Relaxed point defects in CuAlO2 (P41212)

Each is one defect in a periodic cell, named by the atoms that it adds and removes. Nearby atoms may have rearranged, and its site needn't be the most stable one. Unless it was free, the lattice is the bulk crystal's, which may come from another functional.

Cu in place of one Al atom (Al15Cu17O32, charge -1, atomic moments summing to 1 μB), relaxed in r2SCAN:
64
Lattice="5.4303 5.4303 -6.3812 5.4303 -5.4303 -6.3812 -5.4303 5.4303 -6.3812" pbc="T T T"
Cu 4.136 6.622 -17.465
O 6.325 4.107 -16.182
Al 4.594 4.369 -15.951
O 4.357 6.114 -15.674
O 4.173 3.4 -14.545
Al 8.889 1.791 -14.359
Al 3.71 7.103 -14.36
O 2.021 1.635 -14.335
Al 3.769 1.691 -14.315
O 2.005 6.724 -14.16
O 7.129 1.684 -14.135
Cu 1.37 3.515 -14.11
Cu 0.653 1.164 -13.057
O 4.555 1.05 -12.885
O 9.595 1.089 -12.919
Cu 4.004 4.011 -12.781
Al 0.991 6.397 -12.769
Al 6.318 1.015 -12.705
O 1.021 4.642 -12.525
O 1.62 1.962 -11.419
O 1.709 7.278 -11.41
O 6.722 2.033 -11.336
Al 1.707 3.708 -11.192
Cu 4.084 6.769 -11.182
Cu 3.509 1.306 -11.074
Al 7.123 3.734 -11.13
Cu -1.216 6.858 -11.089
O 3.425 4.092 -10.998
O 3.566 -1.389 -10.935
O 6.308 -1.224 -9.762
O 0.766 4.142 -9.77
O 6.119 4.368 -9.817
Cu 1.442 1.373 -9.629
Cu 6.818 1.393 -9.561
Al -0.967 4.397 -9.556
Al 4.356 4.546 -9.573
Cu 1.108 6.759 -9.615
Al 4.581 -0.952 -9.546
O 4.374 0.791 -9.289
O -1.127 6.144 -9.303
O 4 6.259 -9.335
O 3.993 -1.952 -8.199
O -1.492 3.41 -8.21
O 3.812 3.544 -8.24
Al 3.73 1.798 -7.981
Cu 1.416 4.205 -7.966
Cu 1.386 -1.342 -7.941
O 1.999 1.435 -7.802
O -0.735 1.216 -6.605
O 4.721 1.434 -6.565
Al 1.003 0.991 -6.425
Cu -1.395 4.077 -6.422
Cu 4.565 4.358 -6.401
Cu 4.084 -1.487 -6.334
O -4.261 4.413 -6.186
O 1.257 -0.727 -6.137
O 1.4 4.762 -6.134
O 1.536 2.025 -5.122
Al -3.577 3.618 -4.808
Al 1.855 3.734 -4.774
O 3.441 -1.484 -4.528
O 3.606 3.823 -4.533
Cu 1.444 1.376 -3.346
Cu 1.204 -1.136 -1.63

Al in place of one O atom (Al17Cu16O31, charge +1), relaxed in r2SCAN:
64
Lattice="5.4303 5.4303 -6.3812 5.4303 -5.4303 -6.3812 -5.4303 5.4303 -6.3812" pbc="T T T"
Cu 4.128 6.554 -17.533
O 6.185 4.258 -16.24
Al 4.451 4.261 -15.856
O 3.822 5.924 -15.746
O 4.162 3.265 -14.456
Al 3.542 6.995 -14.383
Cu 1.504 9.234 -14.384
Al 3.784 1.542 -14.349
Al 9.047 1.793 -14.31
O 1.785 7.092 -14.152
O 7.35 1.334 -14.13
O 4.648 0.93 -12.942
Al 0.985 0.979 -12.937
O 4.219 6.54 -12.832
Al 6.407 0.945 -12.715
Al 0.913 6.432 -12.74
Cu 4.274 3.756 -12.615
O 1.395 4.757 -12.488
O 1.754 1.932 -11.665
O 6.86 2.075 -11.443
O 1.424 7.422 -11.388
Al 1.946 3.642 -11.253
O 3.461 -1.388 -11.082
Cu 4.077 1.333 -11.14
Cu 3.673 6.709 -10.974
Cu -1.476 6.919 -11.016
O 3.641 3.905 -10.801
Cu 1.157 0.88 -10.172
O 0.834 3.859 -9.895
Al -0.872 4.341 -9.744
O 6.059 -1.222 -9.641
Al 4.306 -0.914 -9.587
Cu 6.684 1.598 -9.623
Cu 1.384 6.89 -9.554
Al 4.691 4.545 -9.52
O 3.989 0.833 -9.273
O -0.998 6.024 -9.311
O 4.276 6.224 -9.223
Al 0.898 2.544 -8.606
O 3.665 -1.909 -8.288
O -0.983 3.126 -8.334
Cu 1.365 -0.03 -8.102
O 4.693 3.515 -8.086
Cu 6.538 -1.244 -7.853
Al 3.785 1.987 -7.936
O -3.391 6.723 -7.906
Cu 2.221 3.618 -7.141
Cu 3.978 -0.876 -6.687
O 4.684 -4.043 -6.565
O 4.576 1.123 -6.559
Cu -1.347 3.992 -6.559
O 1.103 -0.714 -6.228
O -4.344 4.664 -6.197
Al 0.499 0.93 -6.146
Cu 4.396 4.007 -6.147
O 1.37 4.747 -5.863
O 1.215 2.015 -5.021
Al 1.82 -1.644 -4.899
Al -3.7 3.726 -4.847
O 3.557 -1.476 -4.722
Al 1.682 3.657 -4.544
O 3.482 3.6 -4.431
O 0.995 -0.934 -3.512
Cu 1.538 1.251 -3.332

Al in place of one O atom (Al17Cu16O31, charge +3), loosely relaxed in r2SCAN:
64
Lattice="5.4303 5.4303 -6.3812 5.4303 -5.4303 -6.3812 -5.4303 5.4303 -6.3812" pbc="T T T"
O 6.282 4.328 -16.183
Al 4.501 4.447 -15.908
O 4.406 6.198 -15.568
O 4.096 3.352 -14.61
Al 3.617 1.657 -14.543
Al 3.705 7.144 -14.235
O 1.9 1.558 -14.146
O 1.964 6.917 -14.116
O 4.647 0.929 -13.274
Al 6.344 0.814 -12.84
Cu 3.939 3.855 -12.822
Al 0.887 6.375 -12.804
Al 1.041 1.079 -12.688
O 1.051 4.614 -12.51
Cu 3.695 1.447 -11.424
O 6.764 1.745 -11.436
O 1.28 7.343 -11.377
O 1.629 1.94 -11.254
Al 7.181 3.469 -11.212
Al 1.7 9.045 -11.177
Al 1.712 3.711 -11.119
O 3.43 4.153 -11.056
Cu -1.206 1.386 -11.012
O 8.841 -1.422 -10.871
O 6.116 -1.334 -9.876
O 6.254 4.104 -9.859
Al 4.37 -1.052 -9.667
Al -1.059 4.385 -9.68
Al 4.536 4.477 -9.737
O 4.029 0.673 -9.563
Cu 6.874 1.28 -9.571
O 0.762 4.17 -9.632
O -1.487 6.068 -9.556
Cu 1.546 6.729 -9.608
O 4.425 6.187 -9.222
Cu 1.202 1.149 -8.887
O 3.933 3.404 -8.468
O 3.759 -1.928 -8.24
Al 3.673 1.696 -8.213
O -1.095 3.409 -8.129
Cu 6.602 -1.399 -7.986
Cu 1.578 -1.191 -8.03
Al 0.737 3.357 -7.971
Cu 6.66 4.17 -8.016
Al 3.784 -3.658 -7.915
O 2.094 6.558 -7.755
Cu 2.893 4.592 -7.51
O 4.584 1.201 -6.802
O 4.734 -4.04 -6.492
Cu 4.164 -1.2 -6.365
O -0.803 1.25 -6.439
O 1.134 4.372 -6.403
Al 0.893 0.807 -6.328
O 1.301 -0.892 -6.166
O -4.263 4.668 -6.181
Cu -1.5 4.714 -6.169
Cu 4.677 4.319 -5.857
O 1.651 1.839 -5.124
Cu 3.897 1.087 -5.032
Al 1.737 3.573 -4.81
O -1.973 3.671 -4.651
O 3.502 -1.876 -4.561
Cu -1.278 1.506 -4.591
Cu 1.148 1.331 -3.229

Al in place of one O atom (Al17Cu16O31, charge +2, atomic moments summing to 0.6 μB), loosely relaxed in r2SCAN:
64
Lattice="5.4303 5.4303 -6.3812 5.4303 -5.4303 -6.3812 -5.4303 5.4303 -6.3812" pbc="T T T"
Cu 4.11 6.674 -17.5
O 6.249 4.506 -16.14
Al 4.484 4.385 -15.847
O 3.979 6.08 -15.683
O 4.152 3.295 -14.534
O 1.912 1.394 -14.356
Al 3.678 1.6 -14.388
Al 9.053 1.736 -14.321
Al 3.647 7.144 -14.332
Cu 1.318 9.446 -14.307
O 7.33 1.355 -14.068
O 1.916 7.248 -14.061
O 4.536 0.876 -13.033
Al 0.971 1.071 -12.924
Al 6.262 0.877 -12.719
Cu 4.202 3.84 -12.742
Al 0.969 6.577 -12.729
O 1.281 4.841 -12.635
O 1.72 2.035 -11.671
Al 1.833 3.766 -11.372
O 6.702 1.829 -11.328
O 1.294 7.529 -11.293
Al 7.059 3.53 -11.167
O 3.519 4.046 -10.994
Cu 3.196 1.301 -10.792
O 0.72 4.066 -10.003
O 6.177 -1.521 -9.799
O 6.223 4.198 -9.765
Al -1.038 4.457 -9.837
Al 4.474 -1.1 -9.707
Al 4.484 4.45 -9.603
O 4.455 0.688 -9.505
Cu 1.339 6.962 -9.486
Cu 6.62 1.327 -9.442
O -1.218 6.122 -9.425
O 4.201 6.157 -9.259
Cu 1.517 0.777 -8.908
Al 0.773 3.005 -8.574
O -1.037 3.348 -8.355
O 3.771 -1.978 -8.349
O 3.883 3.348 -8.339
Al 3.721 1.575 -8.148
Cu 6.694 -1.176 -8.035
Cu 2.161 -1.181 -7.667
Cu 2.579 4.124 -7.313
O 4.65 1.224 -6.697
O 4.661 -4.038 -6.559
Cu -1.436 4.233 -6.586
Al 0.88 0.794 -6.464
O -0.834 1.249 -6.549
Cu 4.058 -0.671 -6.191
O -4.334 4.737 -6.158
O 0.982 -0.939 -6.132
O 1.297 4.593 -6.077
Cu 4.615 4.328 -5.851
O 1.636 1.826 -5.267
Cu 3.966 1.405 -4.821
Al 1.793 3.52 -4.755
O 3.389 -1.727 -4.661
Cu -1.232 1.318 -4.687
Al -3.716 3.812 -4.742
O -1.973 4.004 -4.716
O 3.525 3.682 -4.425
Cu 1.396 1.147 -3.446

Al in place of one Cu atom (Al17Cu15O32, charge +2), loosely relaxed in r2SCAN:
64
Lattice="5.4303 5.4303 -6.3812 5.4303 -5.4303 -6.3812 -5.4303 5.4303 -6.3812" pbc="T T T"
O 6.125 4.308 -16.176
Al 4.386 4.442 -15.942
O 3.967 6.141 -15.823
Al 9.158 1.654 -14.364
Al 3.618 7.138 -14.429
Al 3.759 1.798 -14.279
O 4.048 3.619 -14.332
O 7.425 1.415 -14.131
O 2.021 1.582 -14.136
O 1.879 7.111 -14.132
O 4.532 6.202 -13.152
O 4.751 1.419 -12.883
Al 1.041 1.047 -12.772
Al 4.439 4.428 -12.77
Al 0.938 6.477 -12.791
Al 6.463 0.943 -12.733
O 1.42 4.766 -12.645
O 6.219 4.526 -12.398
O 7.093 1.884 -11.391
O 1.572 2.032 -11.41
O 1.401 7.443 -11.394
Cu 9.492 1.202 -11.259
Al 1.804 3.767 -11.255
O 3.628 4.041 -11.209
Al 1.66 9.173 -11.164
Cu 4.229 1.285 -11.091
Al 7.148 3.623 -11.106
Cu -1.285 6.824 -11.081
O 0.838 4.327 -9.903
O 6.155 -1.287 -9.83
O 6.153 3.998 -9.717
Al 4.443 -1.001 -9.573
Cu 6.695 1.295 -9.568
Cu 1.411 1.431 -9.612
Al 4.447 4.385 -9.599
Al -0.912 4.506 -9.574
Cu 1.418 6.865 -9.574
O 4.28 6.117 -9.354
O 4.167 0.714 -9.314
O -1.109 6.252 -9.24
Cu 1.912 -1.562 -8.38
O 3.748 3.436 -8.274
O 3.864 -1.963 -8.172
O -1.292 3.392 -8.231
Cu 6.725 -1.192 -8.054
Cu 1.408 4.151 -8.06
Al 3.609 1.685 -7.95
Cu 6.646 4.077 -7.897
O 1.893 1.247 -7.759
O 4.737 -4.16 -6.624
O 4.609 1.219 -6.578
Cu 3.918 -1.373 -6.355
Al 0.886 0.883 -6.394
Cu -1.361 3.905 -6.413
Cu 4.006 4.002 -6.391
O 1.217 4.615 -6.184
O -4.139 4.748 -6.149
O 1.252 1.89 -5.029
Al 1.692 3.604 -4.822
O -1.955 3.86 -4.594
O 3.408 -1.309 -4.538
O 3.447 3.734 -4.508
Cu -1.565 1.921 -4.367
Cu 1.435 1.406 -3.177

One Cu vacancy (Al32Cu31O64, charge -1), relaxed in r2SCAN:
127
Lattice="0 10.8605 -6.3812 10.8605 0 -6.3812 -10.8605 0 -6.3812" pbc="T T T"
O 0.765 9.595 -16.174
Al -0.971 9.869 -15.949
O -1.488 8.888 -14.581
O 3.923 8.921 -14.608
Al 3.688 7.181 -14.354
Cu 6.717 9.527 -14.355
Cu -4.141 9.561 -14.351
Al -1.744 7.153 -14.343
Cu 1.311 9.524 -14.347
O -3.484 6.899 -14.119
O 1.947 6.938 -14.136
O -0.755 6.61 -12.992
O 4.656 6.698 -12.974
Al -4.478 6.383 -12.762
Al 0.99 6.355 -12.778
Cu -6.852 9.434 -12.79
Cu -1.416 9.443 -12.763
Cu 4.004 9.465 -12.778
Cu -1.419 3.996 -12.737
O 1.305 4.639 -12.57
O -4.218 4.648 -12.519
O -9.693 10.041 -12.526
O -4.238 10.105 -12.527
O 1.213 10.087 -12.527
O 6.653 10.066 -12.522
O -3.955 1.929 -11.384
O 1.402 1.922 -11.403
O -9.366 7.336 -11.41
O 6.923 7.344 -11.39
O -3.965 7.375 -11.403
O 1.477 7.363 -11.414
Cu -1.358 1.295 -11.162
Al 1.792 3.652 -11.205
Cu 4.109 6.649 -11.168
Cu -6.751 6.728 -11.172
Cu -1.295 6.72 -11.168
Al -9.127 9.078 -11.168
Al -3.703 9.113 -11.176
Al 1.735 9.097 -11.168
Al 7.172 9.081 -11.158
Cu 4.127 1.57 -11.08
Al -3.721 3.669 -11.145
O -7.393 9.387 -10.961
O 3.49 3.704 -10.861
O -1.984 3.927 -10.92
O 8.909 9.337 -10.928
O -1.965 9.362 -10.942
O 3.465 9.395 -10.941
O 0.765 4.213 -9.859
O -4.731 4.157 -9.788
O 6.214 4.222 -9.808
O -4.674 9.632 -9.806
O 0.747 9.612 -9.806
O 6.186 9.616 -9.801
Cu 1.421 1.416 -9.569
Cu 6.771 1.419 -9.559
Al -0.968 4.443 -9.579
Al 4.452 4.379 -9.597
Cu -9.439 6.766 -9.584
Cu -4.08 6.839 -9.572
Cu 1.385 6.787 -9.594
Cu 6.844 6.776 -9.57
Al -6.414 9.904 -9.593
Al -0.987 9.884 -9.575
Al 4.447 9.887 -9.565
Cu -4.073 1.394 -9.55
Al -6.472 4.444 -9.545
O 4.153 6.119 -9.355
O -1.248 0.741 -9.334
O -6.65 0.757 -9.279
O 4.23 0.765 -9.304
O -6.641 6.205 -9.336
O -1.247 6.18 -9.338
O 9.63 6.178 -9.331
O -7.143 3.482 -8.279
O 4.027 3.441 -8.163
O -1.461 3.458 -8.205
O 9.395 3.457 -8.185
O -1.515 8.902 -8.215
O 3.934 8.867 -8.226
Cu -9.288 4.116 -8.054
Al -1.762 1.73 -7.973
Al 9.08 1.725 -7.972
Cu -4.201 4.109 -7.974
Cu 1.303 4.109 -8.034
Cu 6.747 4.114 -7.976
Al 3.666 7.131 -8
Al -1.778 7.167 -7.98
Cu 1.294 9.5 -7.976
Al 3.693 1.724 -7.938
Al -7.205 1.785 -7.932
O -3.516 6.926 -7.751
O 1.925 6.905 -7.76
O -8.938 1.406 -7.737
O -3.498 1.48 -7.729
O 1.947 1.492 -7.74
O 7.337 1.494 -7.733
O -0.776 1.205 -6.612
O 4.637 1.174 -6.555
O 10.04 1.158 -6.613
O -6.22 1.293 -6.567
O -0.797 6.642 -6.615
O 4.647 6.629 -6.627
Al -9.937 0.922 -6.379
Al 6.382 0.94 -6.361
Al -4.502 0.988 -6.364
Al 0.961 0.961 -6.38
Cu -1.39 4.002 -6.371
Cu 4.033 4.018 -6.38
Al -4.483 6.376 -6.38
Al 0.941 6.379 -6.399
Cu -1.409 9.453 -6.383
O 1.185 4.636 -6.201
O -4.153 4.656 -6.168
O -3.921 1.946 -5.006
O 1.485 1.947 -5.018
Cu -1.34 1.308 -4.791
Al -3.67 3.687 -4.789
Al 1.732 3.691 -4.819
Cu -1.337 6.714 -4.781
Cu 4.113 1.303 -4.721
O 3.454 4.01 -4.598
O -1.929 3.914 -4.538
O 0.776 4.232 -3.452
Cu 1.42 1.415 -3.19
Al -0.948 4.441 -3.169
O -1.268 0.756 -2.966
